Relaxed structures: Fd-3m C(100) on Pnma SrCO3(101)

8 cells of C(100) on 1 of SrCO3(101), with [011] along [010]; the film is strained by +2.1% and +1.5% in the plane and −0.4% along its normal. The learned potential PET-MAD placed the film on the substrate, for up to three pairs of terminations. DFT then relaxed up to 6 Å on each side of the interface, with the rest of the substrate held and the rest of the film rigid, and the same atoms of each slab alone.

The interface (C144H16O48Sr16), relaxed in r2SCAN+rVV10:
224
Lattice="5.1074 0 0 0 10.2787 0 0 0 48" pbc="T T F"
O 2.699 10.059 6.582
O 4.949 10.053 6.587
C 3.825 0.295 6.903
Sr 1.27 1.914 7.064
O 0.164 4.204 7.409
O 2.385 4.184 7.435
O 3.827 1.422 7.564
C 1.277 4.77 7.684
Sr 1.274 8.334 7.721
O 1.282 5.925 8.293
O 3.829 7.765 8.421
Sr 3.829 5.321 9.204
C 3.829 8.764 9.226
O 1.277 1.886 9.499
O 2.717 9.291 9.606
O 4.94 9.289 9.61
C 1.278 3.012 10.132
Sr 3.83 1.368 10.164
O 2.391 3.546 10.482
O 0.164 3.553 10.469
O 2.717 6.633 11.358
O 4.944 6.63 11.363
C 3.831 7.151 11.744
Sr 1.277 8.806 11.692
O 0.158 0.875 12.23
O 2.395 0.875 12.23
O 3.831 8.241 12.434
Sr 1.277 4.817 12.502
C 1.277 1.408 12.602
O 3.831 4.31 13.284
O 1.277 2.426 13.395
C 3.831 5.328 14.077
Sr 3.831 1.919 14.177
O 1.277 8.774 14.245
O 2.712 5.861 14.45
O 4.949 5.861 14.45
C 1.277 9.864 14.936
Sr 3.831 8.209 14.987
O 0.158 0.116 15.311
O 2.395 0.116 15.311
O 2.712 3.217 16.206
O 4.949 3.217 16.206
Sr 1.277 5.403 16.53
C 3.831 3.748 16.581
O 0.158 7.751 17.067
O 2.395 7.751 17.067
Sr 1.277 1.415 17.339
O 3.831 4.838 17.272
C 1.277 8.283 17.44
O 3.831 0.907 18.121
O 1.277 9.302 18.232
C 3.831 1.925 18.914
Sr 3.831 8.794 19.015
O 1.277 5.37 19.082
O 2.712 2.458 19.287
O 4.949 2.458 19.287
Sr 3.83 4.811 19.814
C 1.276 6.45 19.79
O 0.163 6.97 20.168
O 2.39 6.971 20.168
O 2.713 10.056 21.045
O 4.945 10.055 21.047
Sr 1.276 1.969 21.344
C 3.829 0.317 21.385
O 0.162 4.327 21.903
O 2.389 4.328 21.902
O 3.829 1.448 22.009
C 1.277 4.846 22.291
Sr 1.275 8.268 22.307
O 1.276 5.834 23.111
O 3.829 7.659 23.162
Sr 3.83 5.276 23.815
C 3.829 8.779 23.829
O 1.272 1.827 23.935
O 2.717 9.343 24.119
O 4.941 9.34 24.125
Sr 3.828 1.332 24.458
C 1.275 2.977 24.548
O 2.396 3.512 24.85
O 0.153 3.51 24.855
C 3.125 2.387 27.349
C 4.503 2.388 27.349
C 3.123 4.952 27.329
C 4.5 4.954 27.331
C 3.122 7.522 27.326
C 4.499 7.524 27.328
C 3.126 10.095 27.336
C 4.505 10.098 27.337
C 2.638 1.099 28.01
C 4.99 1.102 28.013
C 2.634 3.673 28.002
C 4.99 3.675 28.002
C 2.634 6.237 27.992
C 4.984 6.24 27.997
C 2.635 8.808 27.991
C 4.987 8.809 27.994
C 1.262 1.097 28.802
C 1.258 3.67 28.797
C 1.257 6.24 28.79
C 1.258 8.809 28.789
C 3.813 1.099 29.07
C 3.812 3.672 29.06
C 3.808 6.243 29.057
C 3.811 8.809 29.058
C 1.26 2.385 29.741
C 1.259 4.956 29.739
C 1.261 7.524 29.736
C 1.257 10.089 29.742
C 3.813 2.387 29.894
C 3.813 4.958 29.887
C 3.815 7.526 29.889
C 3.811 10.093 29.894
C 2.523 2.385 30.709
C 5.103 2.384 30.71
C 2.525 4.954 30.706
C 5.102 4.955 30.707
C 2.524 7.524 30.707
C 5.105 7.524 30.707
C 2.521 10.093 30.709
C 5.101 10.092 30.709
C 2.535 1.099 31.593
C 5.089 1.099 31.593
C 2.535 3.669 31.593
C 5.089 3.669 31.593
C 2.535 6.239 31.593
C 5.089 6.239 31.593
C 2.535 8.808 31.593
C 5.089 8.808 31.593
C 1.259 1.099 32.48
C 3.812 1.099 32.48
C 1.259 3.669 32.48
C 3.812 3.669 32.48
C 1.259 6.239 32.48
C 3.812 6.239 32.48
C 1.259 8.808 32.48
C 3.812 8.808 32.48
C 1.259 2.384 33.366
C 3.812 2.384 33.366
C 1.259 4.954 33.366
C 3.812 4.954 33.366
C 1.259 7.524 33.366
C 3.812 7.524 33.366
C 1.259 10.093 33.366
C 3.812 10.093 33.366
C 2.535 2.384 34.252
C 5.089 2.384 34.252
C 2.535 4.954 34.252
C 5.089 4.954 34.252
C 2.535 7.524 34.252
C 5.089 7.524 34.252
C 2.535 10.093 34.252
C 5.089 10.093 34.252
C 2.535 1.099 35.138
C 5.089 1.099 35.138
C 2.535 3.669 35.138
C 5.089 3.669 35.138
C 2.535 6.239 35.138
C 5.089 6.239 35.138
C 2.535 8.808 35.138
C 5.089 8.808 35.138
C 1.259 1.099 36.024
C 3.812 1.099 36.024
C 1.259 3.669 36.024
C 3.812 3.669 36.024
C 1.259 6.239 36.024
C 3.812 6.239 36.024
C 1.259 8.808 36.024
C 3.812 8.808 36.024
C 1.259 2.384 36.906
C 3.813 2.384 36.906
C 1.259 4.954 36.906
C 3.813 4.954 36.906
C 1.259 7.523 36.906
C 3.813 7.523 36.906
C 1.259 10.093 36.906
C 3.813 10.093 36.906
C 2.537 2.384 37.79
C 5.09 2.384 37.79
C 2.537 4.954 37.79
C 5.09 4.954 37.79
C 2.537 7.523 37.79
C 5.09 7.523 37.79
C 2.537 10.093 37.79
C 5.09 10.093 37.79
C 2.534 1.1 38.67
C 5.088 1.1 38.67
C 2.534 3.669 38.67
C 5.088 3.669 38.67
C 2.534 6.239 38.67
C 5.088 6.239 38.67
C 2.534 8.809 38.67
C 5.088 8.809 38.67
C 1.253 1.1 39.566
C 3.807 1.1 39.566
C 1.253 3.669 39.566
C 3.807 3.669 39.566
C 1.253 6.239 39.566
C 3.807 6.239 39.566
C 1.253 8.809 39.566
C 3.807 8.809 39.566
C 1.407 2.385 40.397
C 3.961 2.385 40.397
C 1.407 4.955 40.397
C 3.961 4.955 40.397
C 1.407 7.524 40.397
C 3.961 7.524 40.397
C 1.407 10.094 40.397
C 3.961 10.094 40.397
H 2.414 2.382 40.653
H 4.968 2.382 40.653
H 2.414 4.952 40.653
H 4.968 4.952 40.653
H 2.414 7.521 40.653
H 4.968 7.521 40.653
H 2.414 10.091 40.653
H 4.968 10.091 40.653
H 0.999 2.385 41.408
H 3.552 2.385 41.408
H 0.999 4.954 41.408
H 3.552 4.954 41.408
H 0.999 7.524 41.408
H 3.552 7.524 41.408
H 0.999 10.094 41.408
H 3.552 10.094 41.408
